Relaxed surfaces of Cs2Zn2HgSiTe6 (C2/c)

Miller indices refer to the conventional cell with roughly a = 12.1 Å, b = 12.1 Å, c = 23.8 Å, beta = 97.3°. A slab's termination, or an adsorbate's site, needn't be the most stable one. Unless it was free, the lattice is the bulk crystal's, which may come from another functional.

A (001) slab (8 Cs, 4 Hg, 4 Si, 24 Te and 8 Zn atoms), relaxed in r2SCAN+rVV10:
48
Lattice="8.5843 0 0 -0.0938 8.5837 0 0 0 37.1186" pbc="T T F"
Te 8.385 7.411 8.146
Te 4.351 7.58 8.148
Cs 4.307 3.038 8.702
Cs 8.528 3.424 8.701
Zn 2.074 7.498 9.684
Si 6.369 7.501 9.652
Te 2.013 1.179 10.943
Te 6.55 1.064 11.043
Te 2.234 5.256 10.98
Te 6.286 5.372 11.069
Hg 4.146 0.922 12.644
Zn 0.114 0.957 12.677
Hg 0.1 5.513 12.685
Zn 4.142 5.488 12.707
Te -0.029 3.106 14.302
Te 4.281 3.308 14.298
Te 4.375 7.424 14.401
Te 8.374 7.634 14.4
Si 2.127 3.216 15.644
Zn 2.082 7.518 15.562
Cs 6.513 5.328 16.755
Cs 6.331 1.105 16.869
Te 2.015 5.251 17.127
Te 2.241 1.192 17.155
Te 6.475 3.333 19.991
Te 6.25 7.391 19.963
Cs 2.159 7.479 20.25
Cs 1.978 3.256 20.364
Si 6.363 5.367 21.475
Zn 6.408 1.066 21.557
Te 0.117 0.95 22.719
Te 4.116 1.16 22.717
Te 4.21 5.276 22.82
Te 8.52 5.478 22.817
Zn 4.348 3.096 24.411
Hg 8.391 3.07 24.434
Zn 8.377 7.627 24.442
Hg 4.345 7.661 24.474
Te 2.205 3.212 26.05
Te 6.257 3.328 26.138
Te 1.94 7.52 26.075
Te 6.477 7.405 26.176
Zn 6.416 1.085 27.434
Si 2.122 1.083 27.466
Cs -0.038 5.16 28.418
Cs 4.183 5.545 28.417
Te 4.139 1.004 28.971
Te 0.106 1.172 28.973

A (110) slab (16 Cs, 8 Hg, 8 Si, 48 Te and 16 Zn atoms), relaxed in r2SCAN+rVV10:
96
Lattice="8.5843 0 0 -2.1629 23.669 0 0 0 34.4934" pbc="T T F"
Te 5.529 20.722 8.151
Te 1.052 20.632 8.555
Hg 3.491 19.111 8.892
Zn -1.139 19.205 8.901
Cs 5.259 10.663 9.492
Te 1.335 11.057 9.711
Te -0.891 16.801 9.71
Te 3.085 16.749 10.111
Zn 5.454 15.971 10.602
Zn 5.416 21.461 10.69
Si 1.124 21.537 10.908
Te 7.683 8.153 11.179
Te 3.174 22.979 11.161
Te -0.932 22.959 11.273
Cs 3.281 2.474 11.353
Te 3.296 7.985 11.428
Cs 7.55 2.361 11.514
Si 1.233 9.454 11.582
Cs 0.991 14.049 11.886
Te 5.51 13.836 12.109
Hg -1.139 18.068 12.258
Zn 3.319 18.17 12.354
Te 1.162 19.757 12.73
Te 5.317 19.8 12.677
Te 1.147 4.77 13.244
Te 5.355 4.793 13.426
Zn 3.152 6.428 13.528
Hg 7.674 6.689 13.516
Cs 5.577 10.252 13.696
Te 1.101 10.747 13.809
Si 5.358 15.033 14.331
Te 3.193 16.366 14.317
Te -1.042 16.342 14.519
Cs 3.2 22.064 15.123
Cs -1.061 22.184 15.097
Te 7.41 1.649 15.23
Te 3.34 1.681 15.277
Zn 1.076 3.294 15.347
Si 5.381 3.178 15.371
Te 3.393 7.856 15.691
Zn 1.109 9.045 15.877
Te 7.413 7.831 16.009
Te 5.251 13.313 16.136
Cs 1.187 13.567 16.285
Te 5.442 19.494 16.717
Zn -1.201 17.8 16.839
Te 0.967 19.4 16.829
Hg 3.352 17.732 16.923
Hg 3.07 5.937 17.571
Te 5.454 4.269 17.664
Zn 7.623 5.869 17.654
Te 0.979 4.175 17.776
Cs 5.234 10.102 18.208
Te 1.171 10.356 18.357
Te -0.991 15.838 18.484
Zn 5.312 14.624 18.616
Te 3.028 15.813 18.802
Zn 5.345 20.375 19.146
Si 1.041 20.491 19.122
Te 3.081 21.988 19.216
Te -0.989 22.02 19.263
Cs 7.483 1.485 19.396
Cs 3.221 1.605 19.37
Te 7.463 7.327 19.975
Te 3.228 7.303 20.176
Si 1.063 8.636 20.162
Te 5.321 12.922 20.685
Cs 0.845 13.417 20.797
Hg -1.252 16.98 20.977
Zn 3.269 17.241 20.965
Te 1.066 18.876 21.067
Te 5.275 18.899 21.25
Te 1.104 3.869 21.816
Te 5.259 3.912 21.763
Zn 3.102 5.499 22.14
Hg 7.56 5.601 22.235
Te 0.912 9.833 22.384
Cs 5.43 9.62 22.607
Si 5.188 14.215 22.911
Cs -1.128 21.308 22.979
Te 3.125 15.684 23.066
Cs 3.14 21.195 23.14
Te 7.354 0.71 23.221
Te 3.248 0.69 23.332
Te -1.261 15.516 23.314
Si 5.297 2.132 23.585
Zn 1.005 2.208 23.803
Zn 0.967 7.698 23.891
Te 3.336 6.92 24.382
Te 7.312 6.868 24.783
Te 5.086 12.612 24.783
Cs 1.162 13.006 25.002
Zn 7.56 4.464 25.592
Hg 2.931 4.558 25.601
Te 5.37 3.037 25.938
Te 0.892 2.947 26.343

A (10-1) slab (16 Cs, 8 Hg, 8 Si, 48 Te and 16 Zn atoms), relaxed in r2SCAN+rVV10 with the first 36 atoms held:
96
Lattice="12.2061 0 0 0 25.227 0 0 0 29.4746" pbc="T T F"
Te 3.898 9.42 12.654
Te 2.205 22.034 12.654
Te 10.11 9.521 12.757
Te 8.199 22.134 12.757
Zn 8.408 4.691 12.931
Zn 9.901 17.304 12.931
Si 5.361 11.234 13.684
Si 0.742 23.847 13.684
Te 0.726 6.383 13.83
Te 5.377 18.997 13.83
Te 6.68 6.309 13.951
Te 11.629 18.922 13.951
Te 2.249 0.498 14.44
Te 3.854 13.112 14.44
Cs 8.49 0.281 14.58
Hg 8.402 8.353 14.559
Cs 9.819 12.895 14.58
Hg 9.907 20.967 14.559
Cs 3.716 4.025 14.895
Hg 2.299 8.567 14.916
Cs 2.387 16.639 14.895
Hg 3.804 21.18 14.916
Te 9.957 3.808 15.035
Te 8.352 16.422 15.035
Te 0.577 10.611 15.523
Te 5.526 23.225 15.523
Te 6.829 10.537 15.645
Te 11.48 23.15 15.645
Si 11.464 5.686 15.79
Si 6.845 18.299 15.79
Zn 2.305 12.229 16.543
Zn 3.798 24.843 16.543
Te 4.007 7.399 16.718
Te 2.096 20.012 16.718
Te 10.001 7.5 16.821
Te 8.308 20.113 16.821
Te 6.387 4.036 8.26
Te 11.922 16.649 8.26
Cs 9.102 1.799 9.455
Hg 7.745 6.036 9.51
Cs 9.207 14.412 9.455
Hg 10.564 18.649 9.51
Te 3.599 1.679 9.677
Te 2.504 14.293 9.677
Te 6.578 8.481 9.777
Te 11.731 21.094 9.777
Si 5.102 3.473 10.365
Si 1.001 16.087 10.365
Te 10.056 5.266 10.909
Te 8.253 17.879 10.909
Te 3.709 5.437 11.158
Te 2.394 18.051 11.158
Zn 7.957 9.797 11.401
Zn 10.353 22.411 11.401
Cs 0.847 3.013 11.858
Zn 5.393 7.299 11.873
Cs 1.099 11.797 11.911
Cs 5.256 15.627 11.858
Zn 0.71 19.912 11.873
Cs 5.004 24.411 11.911
Te 6.927 12.165 11.953
Te 11.382 24.778 11.953
Te 6.717 2.666 12.242
Te 11.592 15.279 12.242
Zn 10.917 7.146 12.354
Zn 7.392 19.76 12.354
Zn 4.814 9.774 17.121
Zn 1.289 22.387 17.121
Te 5.489 1.641 17.232
Te 0.614 14.254 17.232
Te 0.824 4.755 17.521
Te 5.279 17.368 17.521
Cs 11.359 1.293 17.617
Cs 7.202 5.123 17.564
Zn 11.496 9.621 17.602
Cs 6.95 13.906 17.617
Cs 11.107 17.736 17.564
Zn 6.813 22.235 17.602
Zn 1.853 7.123 18.073
Zn 4.25 19.736 18.073
Te 9.812 11.483 18.317
Te 8.497 24.096 18.317
Te 3.953 11.654 18.566
Te 2.15 24.268 18.566
Si 7.104 0.833 19.11
Si 11.205 13.447 19.11
Te 0.475 8.439 19.698
Te 5.628 21.052 19.698
Te 8.607 2.627 19.797
Te 9.702 15.24 19.797
Cs 3.104 2.508 20.02
Hg 1.642 10.884 19.965
Cs 2.999 15.121 20.02
Hg 4.461 23.498 19.965
Te 5.819 0.271 21.215
Te 0.284 12.884 21.215

A (102) slab (24 Cs, 12 Hg, 12 Si, 72 Te and 24 Zn atoms), relaxed in r2SCAN+rVV10 with the first 88 atoms held:
144
Lattice="12.2061 0 0 0 36.0071 0 0 0 32.8248" pbc="T T F"
Hg 8.402 11.153 12.622
Hg 3.804 29.156 12.622
Cs 2.387 35.515 12.624
Te 10.001 13.57 12.651
Te 2.205 31.573 12.651
Zn 9.901 33.442 12.67
Te 8.199 31.511 12.781
Te 8.352 35.721 12.78
Te 0.766 2.765 13.914
Te 11.44 20.769 13.914
Te 6.68 6.723 14.122
Te 5.526 24.727 14.122
Si 11.464 4.782 14.165
Te 0.726 6.863 14.15
Si 0.742 22.786 14.165
Te 11.48 24.866 14.15
Cs 6.986 2.948 14.266
Cs 5.22 20.952 14.266
Zn 5.512 9.002 14.437
Zn 11.299 9.002 14.437
Zn 0.907 27.005 14.437
Zn 6.694 27.005 14.437
Cs 6.986 15.056 14.608
Cs 5.22 33.059 14.608
Te 0.726 11.141 14.723
Si 11.464 13.221 14.708
Te 11.48 29.144 14.723
Si 0.742 31.225 14.708
Te 6.68 11.28 14.752
Te 5.526 29.284 14.752
Te 0.766 15.238 14.96
Te 11.44 33.242 14.96
Te 3.854 0.286 16.094
Te 4.007 4.496 16.092
Te 8.352 18.29 16.094
Te 8.199 22.499 16.092
Zn 2.305 2.565 16.204
Te 10.001 4.434 16.222
Zn 9.901 20.568 16.204
Te 2.205 22.437 16.222
Cs 9.819 0.492 16.25
Hg 8.402 6.851 16.251
Cs 2.387 18.495 16.25
Hg 3.804 24.854 16.251
Hg 2.299 6.589 16.574
Te 3.898 9.006 16.603
Zn 8.408 10.875 16.621
Cs 3.716 12.948 16.575
Hg 9.907 24.592 16.574
Te 8.308 27.009 16.603
Zn 3.798 28.878 16.621
Cs 8.49 30.951 16.575
Te 10.11 8.944 16.732
Te 9.957 13.153 16.731
Te 2.096 26.947 16.732
Te 2.249 31.157 16.731
Te 5.337 16.205 17.865
Te 6.869 34.208 17.865
Si 5.361 0.218 18.117
Te 0.577 2.159 18.073
Te 6.829 2.299 18.102
Si 6.845 18.222 18.117
Te 11.629 20.163 18.073
Te 5.377 20.302 18.102
Cs 11.323 16.388 18.217
Cs 0.883 34.391 18.217
Zn 5.196 4.438 18.388
Zn 11.615 4.438 18.388
Zn 0.591 22.441 18.388
Zn 7.01 22.441 18.388
Cs 0.883 10.492 18.559
Cs 11.323 28.495 18.559
Te 6.829 6.577 18.674
Te 0.577 6.716 18.703
Si 5.361 8.657 18.659
Te 5.377 24.58 18.674
Te 11.629 24.72 18.703
Si 6.845 26.661 18.659
Te 6.869 10.674 18.911
Te 5.337 28.678 18.911
Te 9.957 31.729 20.045
Te 10.11 35.939 20.044
Hg 2.299 2.287 20.202
Te 8.308 17.873 20.173
Hg 9.907 20.29 20.202
Cs 3.716 31.935 20.201
Zn 8.408 34.008 20.155
Te 3.898 35.877 20.173
Te 8.054 31.629 8.099
Te 8.334 27.228 8.32
Cs 2.841 27.695 8.473
Te 7.827 0.192 8.697
Zn 9.338 29.582 8.832
Hg 9.284 33.891 9.028
Te 5.365 25.202 10.023
Te 11.632 29.313 9.986
Si 6.802 27.242 10.302
Te 5.463 29.412 10.279
Cs 11.374 25.53 10.396
Zn 6.911 31.714 10.493
Cs 10.801 1.572 10.562
Te 11.585 33.876 10.619
Te 5.202 33.694 10.753
Zn 0.228 31.52 10.93
Si 6.63 35.787 10.879
Te 5.118 1.702 11.237
Te 10.1 9.082 12.001
Te 2.226 22.813 12.13
Te 9.92 4.761 12.214
Zn 3.771 25.034 12.232
Te 2.11 27.049 12.15
Cs 3.521 4.943 12.294
Te 8.351 26.967 12.327
Hg 9.897 29.385 12.327
Cs 8.549 23.078 12.442
Zn 8.827 7.07 12.757
Zn 9.482 24.373 20.068
Cs 9.761 8.366 20.383
Hg 8.412 2.058 20.498
Te 9.958 4.476 20.498
Cs 2.583 26.5 20.531
Zn 2.332 6.409 20.593
Te 8.389 26.682 20.611
Te 3.993 4.394 20.674
Te 3.877 8.63 20.695
Te 8.209 22.361 20.824
Te 0.985 29.741 21.588
Si 11.679 31.664 21.945
Zn 5.875 35.93 21.894
Te 0.901 33.756 22.072
Te 6.724 33.574 22.206
Cs 7.508 29.871 22.263
Zn 11.398 35.736 22.332
Cs 6.935 5.913 22.429
Te 0.64 2.031 22.546
Si 11.507 4.201 22.523
Te 6.677 2.13 22.838
Te 0.738 6.241 22.802
Hg 9.025 33.56 23.797
Zn 8.971 1.861 23.993
Te 10.482 31.251 24.128
Cs 3.263 3.748 24.352
Te 9.976 4.215 24.505
Te 10.255 35.822 24.725
